Relaxed structures from a DFT study of S at the coincidence interface of Mo(110) with N-terminated TiN(111)

They can include metastable forms and reference structures, such as a clean host or a free molecule. Learned potentials proposed many of the starting structures, and made any amorphous part.

A slab (Mo83N52STi39), relaxed in r2SCAN with the first 40 atoms held:
175
Lattice="7.2762 2.5725 0 -1.819 12.8626 0 0 0 32.88" pbc="T T F"
Ti 1.447 0.794 12.41
Ti 2.827 3.326 12.444
Ti 5.783 3.336 12.438
Ti 1.125 11.125 12.406
Ti 4.052 11.103 12.439
Ti 2.544 13.684 12.387
Ti 5.472 13.695 12.376
Ti -0.108 3.313 12.483
Ti 4.223 5.902 12.506
Ti -0.28 8.522 12.495
Ti 5.615 8.504 12.55
Ti 1.272 5.947 12.568
Ti 2.655 8.497 12.605
N 1.364 2.379 13.618
N 4.292 2.438 13.577
N 1.12 12.862 13.637
N 5.439 15.36 13.578
N 2.763 4.922 13.72
N 5.657 4.893 13.733
N -0.326 10.363 13.742
N 4.077 12.933 13.737
N -0.099 4.889 13.768
N 4.308 7.502 13.803
N 2.532 10.395 13.789
N 5.403 10.395 13.829
N 1.118 7.726 13.937
Mo 1.327 3.854 15.044
Mo 4.039 3.883 15.068
Mo 5.771 6.43 15.09
Mo 2.882 6.502 15.072
Mo 1.113 11.383 15.127
Mo 5.624 13.909 15.115
Mo 2.06 1.147 15.241
Mo 6.667 3.719 15.226
Mo -0.511 8.806 15.199
Mo 3.935 11.397 15.161
Mo 2.918 13.994 15.183
Mo 0.17 6.25 15.302
Mo 4.79 8.903 15.285
Mo 2.164 9.014 15.379
N 1.363 2.517 6.519
N 4.303 2.508 6.507
N 5.699 5.094 6.538
N -0.302 10.194 6.533
N 1.09 12.778 6.503
N 4.032 12.771 6.515
N 5.425 15.36 6.5
N -0.176 5.085 6.577
N 2.76 5.092 6.558
N 1.231 7.635 6.587
N 4.165 7.645 6.587
N 2.636 10.193 6.555
N 5.572 10.198 6.574
Ti -0.104 1.63 7.283
Ti 2.834 1.625 7.273
Ti 1.299 4.21 7.33
Ti 4.235 4.208 7.304
Ti 1.163 9.346 7.35
Ti -0.384 11.911 7.28
Ti 2.557 11.912 7.297
Ti 5.499 11.915 7.321
Ti 3.953 14.485 7.273
Ti -0.235 6.782 7.384
Ti 2.702 6.784 7.379
Ti 5.639 6.787 7.359
Ti 4.104 9.35 7.372
N 1.432 0.797 8.807
N 2.82 3.378 8.849
N 5.766 3.375 8.822
N 1.159 11.055 8.845
N 2.554 13.647 8.806
N 5.497 13.635 8.82
N -0.118 3.372 8.877
N 1.287 5.933 8.916
N 4.218 5.938 8.901
N -0.246 8.485 8.899
N 2.691 8.492 8.92
N 5.624 8.498 8.921
N 4.093 11.053 8.873
Ti 1.372 2.464 9.945
Ti 5.439 15.339 9.95
Ti 4.321 2.475 9.951
Ti 5.705 5.048 9.968
Ti 2.76 5.056 10.002
Ti -0.304 10.201 9.984
Ti 2.642 10.196 10.017
Ti 5.59 10.205 10.049
Ti 1.105 12.769 9.954
Ti 4.034 12.773 9.964
Ti -0.167 5.067 10.06
Ti 1.248 7.635 10.095
Ti 4.176 7.643 10.088
N -0.066 1.634 11.196
N 2.874 1.64 11.173
N 4.273 4.204 11.227
N -0.345 11.934 11.176
N 2.589 11.936 11.207
N 5.525 11.935 11.243
N 3.993 14.505 11.169
N 1.329 4.203 11.272
N -0.212 6.778 11.333
N 2.728 6.773 11.337
N 5.67 6.769 11.3
N 1.194 9.359 11.294
N 4.12 9.353 11.329
Mo 2.981 2.507 17.34
Mo 5.727 2.489 17.338
Mo 0.259 2.511 17.375
Mo 2.098 5.072 17.387
Mo 4.807 5.091 17.383
Mo -0.624 12.756 17.375
Mo 2.093 12.763 17.404
Mo 4.815 12.762 17.418
Mo -0.646 5.048 17.469
Mo 1.177 7.622 17.493
Mo 3.909 7.619 17.485
Mo 0.253 10.208 17.452
Mo 2.999 10.229 17.517
Mo 5.719 10.215 17.491
Mo 2.083 1.205 19.625
Mo 1.201 3.772 19.639
Mo 3.921 3.772 19.624
Mo 6.64 3.778 19.621
Mo -1.582 11.502 19.65
Mo 2.976 14.07 19.646
Mo 0.274 6.337 19.683
Mo 3.008 6.34 19.666
Mo 5.742 6.335 19.655
Mo -0.66 8.914 19.678
Mo 2.076 8.922 19.692
Mo 4.816 8.913 19.698
Mo 1.145 11.497 19.663
Mo 3.882 11.503 19.675
Mo 0.267 2.479 21.857
Mo 2.981 2.49 21.88
Mo 5.706 2.481 21.883
Mo 2.09 5.047 21.893
Mo -0.636 5.054 21.891
Mo 4.813 5.059 21.871
Mo 1.183 7.629 21.895
Mo 3.91 7.628 21.882
Mo 0.259 10.221 21.875
Mo 2.994 10.207 21.891
Mo 5.724 10.216 21.909
Mo -0.653 12.786 21.863
Mo 2.086 12.806 21.882
Mo 4.817 12.79 21.886
Mo 6.635 3.788 24.046
Mo 2.102 1.179 24.109
Mo 1.185 3.782 24.126
Mo 3.923 3.761 24.132
Mo 5.733 6.326 24.105
Mo 0.269 6.35 24.146
Mo -0.646 8.906 24.125
Mo 2.088 8.938 24.108
Mo -1.578 11.523 24.118
Mo 1.162 11.484 24.055
Mo 3.879 11.515 24.137
Mo 2.987 14.065 24.143
Mo 2.992 6.354 24.154
Mo 4.824 8.902 24.153
Mo 0.355 2.437 26.228
Mo 3.044 2.599 26.211
Mo 4.882 5.057 26.195
Mo 3.9 7.63 26.245
Mo 2.934 10.209 26.194
Mo 0.186 10.262 26.216
Mo 4.776 12.686 26.206
Mo -0.644 4.978 26.297
Mo 2.149 5.03 26.292
Mo 1.211 7.691 26.294
Mo 5.665 10.216 26.305
Mo 0.599 12.764 26.413
Mo 5.389 15.38 26.41
S -0.044 6.563 27.986

A slab (Mo83N52STi39), relaxed in r2SCAN with the first 40 atoms held:
175
Lattice="7.2762 2.5725 0 -1.819 12.8626 0 0 0 32.88" pbc="T T F"
Ti 1.447 0.794 12.41
Ti 2.827 3.326 12.444
Ti 5.783 3.336 12.438
Ti 1.125 11.125 12.406
Ti 4.052 11.103 12.439
Ti 2.544 13.684 12.387
Ti 5.472 13.695 12.376
Ti -0.108 3.313 12.483
Ti 4.223 5.902 12.506
Ti -0.28 8.522 12.495
Ti 5.615 8.504 12.55
Ti 1.272 5.947 12.568
Ti 2.655 8.497 12.605
N 1.364 2.379 13.618
N 4.292 2.438 13.577
N 1.12 12.862 13.637
N 5.439 15.36 13.578
N 2.763 4.922 13.72
N 5.657 4.893 13.733
N -0.326 10.363 13.742
N 4.077 12.933 13.737
N -0.099 4.889 13.768
N 4.308 7.502 13.803
N 2.532 10.395 13.789
N 5.403 10.395 13.829
N 1.118 7.726 13.937
Mo 1.327 3.854 15.044
Mo 4.039 3.883 15.068
Mo 5.771 6.43 15.09
Mo 2.882 6.502 15.072
Mo 1.113 11.383 15.127
Mo 5.624 13.909 15.115
Mo 2.06 1.147 15.241
Mo 6.667 3.719 15.226
Mo -0.511 8.806 15.199
Mo 3.935 11.397 15.161
Mo 2.918 13.994 15.183
Mo 0.17 6.25 15.302
Mo 4.79 8.903 15.285
Mo 2.164 9.014 15.379
N 1.363 2.517 6.519
N 4.303 2.509 6.507
N 5.698 5.095 6.539
N -0.303 10.194 6.533
N 1.09 12.778 6.503
N 4.032 12.771 6.515
N 5.425 15.36 6.5
N -0.176 5.085 6.577
N 2.76 5.092 6.558
N 1.231 7.635 6.587
N 4.165 7.645 6.587
N 2.636 10.193 6.555
N 5.572 10.198 6.574
Ti -0.105 1.63 7.283
Ti 2.834 1.625 7.273
Ti 1.299 4.21 7.331
Ti 4.235 4.208 7.304
Ti -0.384 11.911 7.28
Ti 2.557 11.912 7.297
Ti 5.498 11.915 7.321
Ti 3.953 14.485 7.273
Ti -0.235 6.782 7.385
Ti 2.702 6.784 7.379
Ti 5.639 6.787 7.36
Ti 1.163 9.346 7.35
Ti 4.104 9.349 7.372
N 1.431 0.797 8.807
N 2.82 3.378 8.849
N 5.766 3.375 8.823
N 1.158 11.055 8.845
N 2.554 13.647 8.806
N 5.497 13.635 8.82
N -0.118 3.372 8.877
N 1.287 5.933 8.917
N 4.218 5.938 8.901
N -0.246 8.485 8.899
N 2.691 8.492 8.92
N 5.625 8.498 8.921
N 4.093 11.053 8.874
Ti 1.372 2.464 9.946
Ti 5.439 15.339 9.949
Ti 4.321 2.475 9.951
Ti 5.705 5.049 9.969
Ti 2.761 5.056 10.002
Ti -0.303 10.201 9.984
Ti 2.642 10.196 10.017
Ti 5.59 10.205 10.05
Ti 1.106 12.769 9.954
Ti 4.034 12.773 9.964
Ti -0.167 5.067 10.06
Ti 1.248 7.635 10.095
Ti 4.177 7.643 10.089
N -0.066 1.634 11.197
N 2.874 1.64 11.173
N 4.272 4.204 11.227
N -0.345 11.934 11.176
N 2.589 11.936 11.207
N 5.525 11.936 11.243
N 3.993 14.505 11.169
N 1.329 4.204 11.273
N -0.211 6.778 11.333
N 2.729 6.773 11.337
N 5.67 6.769 11.3
N 1.194 9.359 11.295
N 4.12 9.353 11.33
Mo 2.981 2.508 17.342
Mo 5.73 2.49 17.341
Mo 0.259 2.512 17.375
Mo 2.102 5.073 17.385
Mo 4.808 5.093 17.381
Mo -0.623 12.753 17.377
Mo 2.092 12.761 17.409
Mo 4.813 12.762 17.419
Mo -0.646 5.049 17.473
Mo 1.179 7.623 17.495
Mo 3.908 7.62 17.48
Mo 0.25 10.206 17.451
Mo 2.996 10.229 17.518
Mo 5.719 10.214 17.49
Mo 2.082 1.209 19.617
Mo 1.199 3.766 19.643
Mo 3.925 3.771 19.625
Mo 6.642 3.775 19.616
Mo 5.735 6.336 19.65
Mo 2.976 14.069 19.642
Mo 0.278 6.334 19.676
Mo 3.007 6.338 19.669
Mo -0.658 8.92 19.676
Mo 2.071 8.923 19.693
Mo 4.813 8.917 19.7
Mo -1.578 11.5 19.653
Mo 1.147 11.503 19.671
Mo 3.885 11.502 19.671
Mo 0.266 2.485 21.861
Mo 2.996 2.487 21.88
Mo 5.714 2.487 21.892
Mo -0.634 5.054 21.882
Mo 2.101 5.052 21.875
Mo 4.824 5.051 21.878
Mo 1.177 7.635 21.9
Mo 3.904 7.63 21.887
Mo 0.262 10.227 21.904
Mo 2.985 10.216 21.899
Mo 5.728 10.211 21.884
Mo -0.655 12.789 21.878
Mo 2.074 12.794 21.873
Mo 4.804 12.788 21.882
Mo 2.13 1.221 24.081
Mo 1.177 3.777 24.108
Mo 3.926 3.772 24.138
Mo 6.64 3.772 24.123
Mo 0.275 6.338 24.127
Mo 2.999 6.344 24.136
Mo 5.722 6.353 24.123
Mo -0.658 8.928 24.133
Mo 2.059 8.924 24.147
Mo 4.815 8.916 24.117
Mo -1.558 11.5 24.113
Mo 3.85 11.485 24.091
Mo 1.137 11.505 24.162
Mo 3.024 14.06 24.154
Mo 0.292 2.514 26.22
Mo 2.993 2.52 26.198
Mo -0.637 5.06 26.244
Mo 2.996 10.183 26.204
Mo 5.698 10.188 26.222
Mo 4.768 12.642 26.231
Mo -0.609 12.911 26.222
Mo 5.802 2.518 26.274
Mo 2.122 5.045 26.254
Mo 4.85 5.069 26.252
Mo 1.147 7.633 26.251
Mo 3.88 7.652 26.253
Mo 0.179 10.185 26.277
S -1.566 11.502 27.913

A slab (Mo82N52STi39), relaxed in r2SCAN with the first 40 atoms held:
174
Lattice="7.2762 2.5725 0 -1.819 12.8626 0 0 0 32.88" pbc="T T F"
Ti 1.447 0.794 12.41
Ti 2.827 3.326 12.444
Ti 5.783 3.336 12.438
Ti 1.125 11.125 12.406
Ti 4.052 11.103 12.439
Ti 2.544 13.684 12.387
Ti 5.472 13.695 12.376
Ti -0.108 3.313 12.483
Ti 4.223 5.902 12.506
Ti -0.28 8.522 12.495
Ti 5.615 8.504 12.55
Ti 1.272 5.947 12.568
Ti 2.655 8.497 12.605
N 1.364 2.379 13.618
N 4.292 2.438 13.577
N 1.12 12.862 13.637
N 5.439 15.36 13.578
N 2.763 4.922 13.72
N 5.657 4.893 13.733
N -0.326 10.363 13.742
N 4.077 12.933 13.737
N -0.099 4.889 13.768
N 4.308 7.502 13.803
N 2.532 10.395 13.789
N 5.403 10.395 13.829
N 1.118 7.726 13.937
Mo 1.327 3.854 15.044
Mo 4.039 3.883 15.068
Mo 5.771 6.43 15.09
Mo 2.882 6.502 15.072
Mo 1.113 11.383 15.127
Mo 5.624 13.909 15.115
Mo 2.06 1.147 15.241
Mo 6.667 3.719 15.226
Mo -0.511 8.806 15.199
Mo 3.935 11.397 15.161
Mo 2.918 13.994 15.183
Mo 0.17 6.25 15.302
Mo 4.79 8.903 15.285
Mo 2.164 9.014 15.379
N 1.363 2.517 6.519
N 4.303 2.508 6.507
N 5.698 5.094 6.538
N -0.302 10.194 6.533
N 1.09 12.778 6.503
N 4.032 12.771 6.515
N 5.425 15.36 6.5
N -0.176 5.085 6.577
N 2.76 5.092 6.558
N 1.231 7.635 6.587
N 4.165 7.645 6.587
N 2.636 10.193 6.555
N 5.572 10.198 6.574
Ti -0.104 1.63 7.283
Ti 2.834 1.625 7.273
Ti 1.299 4.21 7.331
Ti 4.235 4.208 7.304
Ti -0.384 11.912 7.28
Ti 2.557 11.912 7.297
Ti 5.499 11.915 7.321
Ti 3.953 14.485 7.274
Ti -0.235 6.782 7.384
Ti 2.702 6.784 7.379
Ti 5.639 6.787 7.36
Ti 1.163 9.346 7.35
Ti 4.104 9.35 7.372
N 1.431 0.797 8.807
N 2.82 3.378 8.849
N 5.766 3.375 8.823
N 1.159 11.055 8.845
N 2.554 13.647 8.806
N 5.497 13.635 8.82
N -0.118 3.372 8.877
N 1.287 5.933 8.917
N 4.218 5.938 8.902
N -0.246 8.485 8.899
N 2.691 8.492 8.92
N 5.624 8.498 8.921
N 4.093 11.053 8.874
Ti 1.372 2.464 9.946
Ti 5.439 15.339 9.95
Ti 4.321 2.475 9.951
Ti 5.705 5.049 9.968
Ti 2.761 5.056 10.002
Ti -0.304 10.202 9.984
Ti 2.642 10.196 10.017
Ti 5.59 10.205 10.049
Ti 1.106 12.769 9.954
Ti 4.034 12.773 9.965
Ti -0.167 5.067 10.06
Ti 1.248 7.635 10.095
Ti 4.177 7.643 10.088
N -0.066 1.634 11.196
N 2.874 1.64 11.173
N 4.272 4.204 11.227
N -0.345 11.934 11.176
N 2.589 11.936 11.207
N 5.526 11.936 11.243
N 3.993 14.505 11.169
N 1.328 4.204 11.272
N -0.211 6.778 11.333
N 2.729 6.773 11.337
N 5.67 6.769 11.3
N 1.194 9.359 11.294
N 4.12 9.353 11.329
Mo 2.982 2.508 17.339
Mo 5.729 2.488 17.342
Mo 0.26 2.511 17.378
Mo 2.098 5.076 17.388
Mo 4.808 5.091 17.381
Mo -0.623 12.756 17.374
Mo 2.093 12.761 17.406
Mo 4.813 12.762 17.417
Mo -0.648 5.047 17.469
Mo 1.178 7.623 17.495
Mo 3.909 7.619 17.484
Mo 0.253 10.209 17.451
Mo 2.998 10.228 17.515
Mo 5.718 10.215 17.492
Mo 2.088 1.209 19.626
Mo 1.198 3.771 19.638
Mo 3.923 3.774 19.625
Mo 6.643 3.779 19.616
Mo 2.979 14.072 19.643
Mo 0.273 6.339 19.686
Mo 3.01 6.337 19.661
Mo 5.738 6.339 19.655
Mo -0.66 8.917 19.667
Mo 2.075 8.92 19.692
Mo 4.809 8.914 19.697
Mo -1.578 11.501 19.651
Mo 1.154 11.5 19.666
Mo 3.882 11.504 19.683
Mo 0.259 2.488 21.859
Mo 2.986 2.497 21.867
Mo 5.712 2.476 21.887
Mo 2.088 5.045 21.884
Mo 4.812 5.048 21.876
Mo -0.649 5.052 21.882
Mo 1.179 7.625 21.884
Mo 3.899 7.633 21.902
Mo 0.28 10.228 21.879
Mo 3 10.221 21.901
Mo 5.713 10.214 21.894
Mo -0.64 12.794 21.851
Mo 2.101 12.803 21.895
Mo 4.814 12.777 21.868
Mo -0.643 8.892 24.044
Mo 2.118 1.219 24.078
Mo 1.152 3.773 24.104
Mo 3.922 3.763 24.135
Mo 6.644 3.786 24.085
Mo 0.259 6.33 24.128
Mo 2.985 6.339 24.134
Mo 4.793 8.911 24.149
Mo -1.535 11.546 24.092
Mo 1.165 11.503 24.102
Mo 3.003 14.07 24.103
Mo 5.72 6.346 24.154
Mo 2.062 8.953 24.179
Mo 3.887 11.54 24.198
Mo 0.247 2.345 26.199
Mo 2.901 2.557 26.169
Mo 2.069 5.031 26.238
Mo 4.833 5.027 26.199
Mo 1.141 7.595 26.249
Mo 3.867 7.655 26.25
Mo 5.765 10.141 26.22
Mo -0.168 10.157 26.223
Mo 2.859 10.172 26.236
Mo -0.647 5.029 26.274
Mo 0.219 12.618 26.343
Mo 5.066 14.907 26.299
S 4.535 12.269 26.683

A slab (Mo83N52STi39), relaxed in r2SCAN with the first 40 atoms held:
175
Lattice="7.2762 2.5725 0 -1.819 12.8626 0 0 0 32.88" pbc="T T F"
Ti 1.447 0.794 12.41
Ti 2.827 3.326 12.444
Ti 5.783 3.336 12.438
Ti 1.125 11.125 12.406
Ti 4.052 11.103 12.439
Ti 2.544 13.684 12.387
Ti 5.472 13.695 12.376
Ti -0.108 3.313 12.483
Ti 4.223 5.902 12.506
Ti -0.28 8.522 12.495
Ti 5.615 8.504 12.55
Ti 1.272 5.947 12.568
Ti 2.655 8.497 12.605
N 1.364 2.379 13.618
N 4.292 2.438 13.577
N 1.12 12.862 13.637
N 5.439 15.36 13.578
N 2.763 4.922 13.72
N 5.657 4.893 13.733
N -0.326 10.363 13.742
N 4.077 12.933 13.737
N -0.099 4.889 13.768
N 4.308 7.502 13.803
N 2.532 10.395 13.789
N 5.403 10.395 13.829
N 1.118 7.726 13.937
Mo 1.327 3.854 15.044
Mo 4.039 3.883 15.068
Mo 5.771 6.43 15.09
Mo 2.882 6.502 15.072
Mo 1.113 11.383 15.127
Mo 5.624 13.909 15.115
Mo 2.06 1.147 15.241
Mo 6.667 3.719 15.226
Mo -0.511 8.806 15.199
Mo 3.935 11.397 15.161
Mo 2.918 13.994 15.183
Mo 0.17 6.25 15.302
Mo 4.79 8.903 15.285
Mo 2.164 9.014 15.379
S 3.335 6.447 5.384
N 2.888 5.208 6.419
N 4.136 7.482 6.432
N 4.332 2.534 6.524
N 1.394 2.559 6.513
N -0.31 10.188 6.533
N 2.637 10.18 6.544
N 1.102 12.788 6.504
N 4.035 12.768 6.508
N 5.442 15.37 6.5
N -0.166 5.06 6.589
N 5.722 5.098 6.583
N 5.545 10.165 6.562
N 1.206 7.636 6.673
Ti -0.049 1.625 7.314
Ti 2.857 1.628 7.293
Ti 1.327 4.24 7.319
Ti 4.058 9.339 7.344
Ti -0.374 11.915 7.294
Ti 2.561 11.919 7.312
Ti 5.485 11.904 7.332
Ti 3.984 14.475 7.295
Ti 4.33 4.153 7.419
Ti -0.286 6.78 7.434
Ti 1.128 9.377 7.396
Ti 5.723 6.735 7.474
Ti 2.583 6.864 7.626
N 1.436 0.807 8.783
N -0.096 3.384 8.837
N 2.832 3.408 8.81
N 5.774 3.38 8.803
N 1.155 11.05 8.827
N 4.084 11.033 8.836
N 2.554 13.644 8.788
N 5.49 13.635 8.8
N 1.288 5.928 8.916
N 4.225 5.946 8.914
N -0.262 8.485 8.891
N 2.698 8.492 8.905
N 5.615 8.48 8.882
Ti 1.382 2.482 9.96
Ti 4.328 2.473 9.973
Ti 2.788 5.053 10.047
Ti 5.717 5.064 10.027
Ti -0.316 10.203 9.996
Ti 2.646 10.187 10.027
Ti 1.105 12.773 9.962
Ti 4.028 12.771 9.969
Ti 5.436 15.351 9.958
Ti -0.143 5.078 10.088
Ti 1.238 7.64 10.139
Ti 4.198 7.637 10.125
Ti 5.585 10.201 10.062
N -0.054 1.633 11.2
N 2.875 1.639 11.173
N 4.28 4.2 11.236
N -0.346 11.935 11.174
N 2.587 11.932 11.203
N 5.522 11.934 11.24
N 3.996 14.499 11.169
N 1.333 4.202 11.28
N -0.217 6.784 11.344
N 2.732 6.776 11.348
N 5.681 6.773 11.31
N 1.189 9.364 11.301
N 4.119 9.357 11.334
Mo 2.982 2.508 17.337
Mo 5.73 2.49 17.34
Mo 0.26 2.513 17.374
Mo 2.101 5.076 17.388
Mo 4.808 5.093 17.383
Mo -0.622 12.757 17.374
Mo 2.096 12.764 17.407
Mo 4.817 12.764 17.417
Mo -0.644 5.05 17.469
Mo 1.178 7.625 17.495
Mo 3.909 7.62 17.484
Mo 0.256 10.209 17.454
Mo 3.001 10.231 17.52
Mo 5.721 10.217 17.492
Mo 2.086 1.21 19.626
Mo 1.204 3.775 19.637
Mo 3.926 3.778 19.625
Mo 6.645 3.781 19.618
Mo 2.98 14.074 19.646
Mo 0.278 6.341 19.682
Mo 3.011 6.344 19.664
Mo 5.743 6.34 19.655
Mo -0.656 8.92 19.678
Mo 2.082 8.924 19.695
Mo 4.82 8.915 19.697
Mo -1.577 11.505 19.652
Mo 1.148 11.503 19.663
Mo 3.885 11.506 19.678
Mo 0.264 2.49 21.861
Mo 2.987 2.494 21.877
Mo 5.713 2.488 21.882
Mo -0.633 5.061 21.89
Mo 2.097 5.052 21.887
Mo 4.818 5.061 21.866
Mo 1.185 7.635 21.895
Mo 3.914 7.634 21.897
Mo 0.271 10.224 21.883
Mo 2.999 10.214 21.888
Mo 5.727 10.222 21.902
Mo -0.649 12.793 21.865
Mo 2.089 12.81 21.881
Mo 4.819 12.797 21.886
Mo 2.109 1.194 24.103
Mo 1.198 3.784 24.11
Mo 3.943 3.77 24.126
Mo 6.645 3.797 24.051
Mo 0.274 6.353 24.139
Mo 3.009 6.353 24.139
Mo 5.75 6.353 24.149
Mo -0.656 8.923 24.116
Mo 4.814 8.923 24.144
Mo -1.573 11.531 24.12
Mo 1.164 11.492 24.061
Mo 3.871 11.518 24.133
Mo 2.997 14.076 24.146
Mo 2.071 8.927 24.155
Mo 0.363 2.442 26.23
Mo 3.072 2.581 26.188
Mo 2.119 5.072 26.235
Mo 4.883 5.06 26.211
Mo 2.934 10.224 26.214
Mo 5.701 10.208 26.235
Mo 0.173 10.263 26.235
Mo 4.747 12.692 26.2
Mo -0.627 5.057 26.26
Mo 1.176 7.65 26.258
Mo 3.914 7.639 26.258
Mo 0.602 12.763 26.401
Mo 5.367 15.385 26.406

A slab (Mo83N52STi39), relaxed in r2SCAN with the first 40 atoms held:
175
Lattice="7.2762 2.5725 0 -1.819 12.8626 0 0 0 32.88" pbc="T T F"
Ti 1.447 0.794 12.41
Ti 2.827 3.326 12.444
Ti 5.783 3.336 12.438
Ti 1.125 11.125 12.406
Ti 4.052 11.103 12.439
Ti 2.544 13.684 12.387
Ti 5.472 13.695 12.376
Ti -0.108 3.313 12.483
Ti 4.223 5.902 12.506
Ti -0.28 8.522 12.495
Ti 5.615 8.504 12.55
Ti 1.272 5.947 12.568
Ti 2.655 8.497 12.605
N 1.364 2.379 13.618
N 4.292 2.438 13.577
N 1.12 12.862 13.637
N 5.439 15.36 13.578
N 2.763 4.922 13.72
N 5.657 4.893 13.733
N -0.326 10.363 13.742
N 4.077 12.933 13.737
N -0.099 4.889 13.768
N 4.308 7.502 13.803
N 2.532 10.395 13.789
N 5.403 10.395 13.829
N 1.118 7.726 13.937
Mo 1.327 3.854 15.044
Mo 4.039 3.883 15.068
Mo 5.771 6.43 15.09
Mo 2.882 6.502 15.072
Mo 1.113 11.383 15.127
Mo 5.624 13.909 15.115
Mo 2.06 1.147 15.241
Mo 6.667 3.719 15.226
Mo -0.511 8.806 15.199
Mo 3.935 11.397 15.161
Mo 2.918 13.994 15.183
Mo 0.17 6.25 15.302
Mo 4.79 8.903 15.285
Mo 2.164 9.014 15.379
S 1.422 0.789 5.669
N 1.4 2.272 6.401
N -1.661 12.893 6.414
N 0.905 12.914 6.394
N 2.749 5.063 6.53
N 2.629 10.236 6.539
N 4.022 12.806 6.495
N 4.34 2.498 6.563
N -0.152 5.064 6.555
N 5.735 5.087 6.589
N 1.232 7.636 6.572
N 4.161 7.647 6.576
N -0.299 10.218 6.593
N 5.575 10.199 6.564
Ti 1.295 4.214 7.308
Ti 4.229 4.245 7.348
Ti 2.563 11.918 7.263
Ti 4.002 14.497 7.288
Ti -0.227 6.777 7.397
Ti 2.696 6.781 7.388
Ti 5.623 6.822 7.39
Ti 1.181 9.317 7.388
Ti 4.102 9.351 7.383
Ti 5.49 11.88 7.355
Ti -0.203 1.726 7.572
Ti 2.982 1.706 7.592
Ti -0.345 11.772 7.566
N 2.574 13.651 8.75
N -0.093 3.358 8.83
N 2.826 3.368 8.798
N 5.788 3.36 8.806
N 1.157 11.084 8.805
N 4.073 11.076 8.813
N 5.482 13.653 8.791
N 1.45 0.8 8.86
N 1.284 5.906 8.851
N 4.214 5.929 8.868
N -0.253 8.478 8.868
N 2.676 8.497 8.875
N 5.619 8.487 8.876
Ti 1.388 2.471 10.032
Ti 4.366 2.526 10.01
Ti 2.76 5.04 10.012
Ti 5.695 5.079 10.029
Ti -0.302 10.174 10.04
Ti 2.625 10.204 10.023
Ti -1.809 12.798 10.019
Ti 1.112 12.793 10.011
Ti 4.032 12.794 9.962
Ti -0.174 5.037 10.053
Ti 1.236 7.613 10.093
Ti 4.16 7.643 10.101
Ti 5.586 10.19 10.063
N -0.069 1.642 11.221
N 2.891 1.649 11.196
N 4.265 4.217 11.25
N -0.335 11.931 11.194
N 2.599 11.933 11.213
N 5.519 11.926 11.245
N 4.003 14.501 11.189
N 1.326 4.213 11.277
N -0.22 6.773 11.324
N 2.724 6.772 11.33
N 5.664 6.778 11.307
N 1.197 9.343 11.297
N 4.109 9.352 11.322
Mo 2.98 2.506 17.337
Mo 5.729 2.488 17.34
Mo 0.257 2.512 17.373
Mo 2.098 5.074 17.389
Mo 4.806 5.092 17.384
Mo -0.623 12.756 17.374
Mo 2.095 12.764 17.407
Mo 4.816 12.763 17.417
Mo -0.646 5.049 17.47
Mo 1.177 7.623 17.495
Mo 3.909 7.62 17.486
Mo 0.256 10.209 17.453
Mo 3.001 10.229 17.52
Mo 5.72 10.217 17.494
Mo 2.084 1.209 19.626
Mo 1.202 3.773 19.638
Mo 3.923 3.777 19.625
Mo 6.642 3.779 19.618
Mo 2.978 14.072 19.646
Mo 0.276 6.339 19.683
Mo 3.009 6.343 19.664
Mo 5.741 6.338 19.655
Mo -0.658 8.918 19.678
Mo 2.08 8.923 19.695
Mo 4.817 8.913 19.697
Mo -1.578 11.504 19.653
Mo 1.147 11.501 19.663
Mo 3.883 11.504 19.679
Mo 0.262 2.487 21.861
Mo 2.984 2.492 21.877
Mo 5.711 2.486 21.882
Mo 2.094 5.049 21.887
Mo -0.636 5.059 21.89
Mo 4.815 5.058 21.866
Mo 1.183 7.632 21.895
Mo 3.911 7.631 21.898
Mo 0.268 10.222 21.883
Mo 2.997 10.211 21.888
Mo 5.725 10.22 21.902
Mo -0.651 12.791 21.865
Mo 2.087 12.808 21.882
Mo 4.817 12.794 21.886
Mo 2.107 1.192 24.102
Mo 1.194 3.782 24.11
Mo 3.94 3.767 24.127
Mo 6.643 3.795 24.051
Mo 0.271 6.35 24.139
Mo 5.747 6.35 24.149
Mo 3.005 6.35 24.14
Mo -0.66 8.921 24.116
Mo 4.81 8.92 24.144
Mo -1.575 11.529 24.121
Mo 1.161 11.49 24.061
Mo 3.867 11.515 24.133
Mo 2.995 14.073 24.146
Mo 2.067 8.925 24.155
Mo 0.359 2.438 26.23
Mo 3.068 2.576 26.187
Mo 2.115 5.068 26.235
Mo 4.88 5.057 26.211
Mo 2.93 10.222 26.215
Mo 5.697 10.205 26.236
Mo 0.169 10.259 26.236
Mo 4.743 12.687 26.201
Mo -0.63 5.054 26.26
Mo 1.173 7.647 26.258
Mo 3.91 7.636 26.258
Mo 0.596 12.758 26.401
Mo 5.362 15.381 26.407
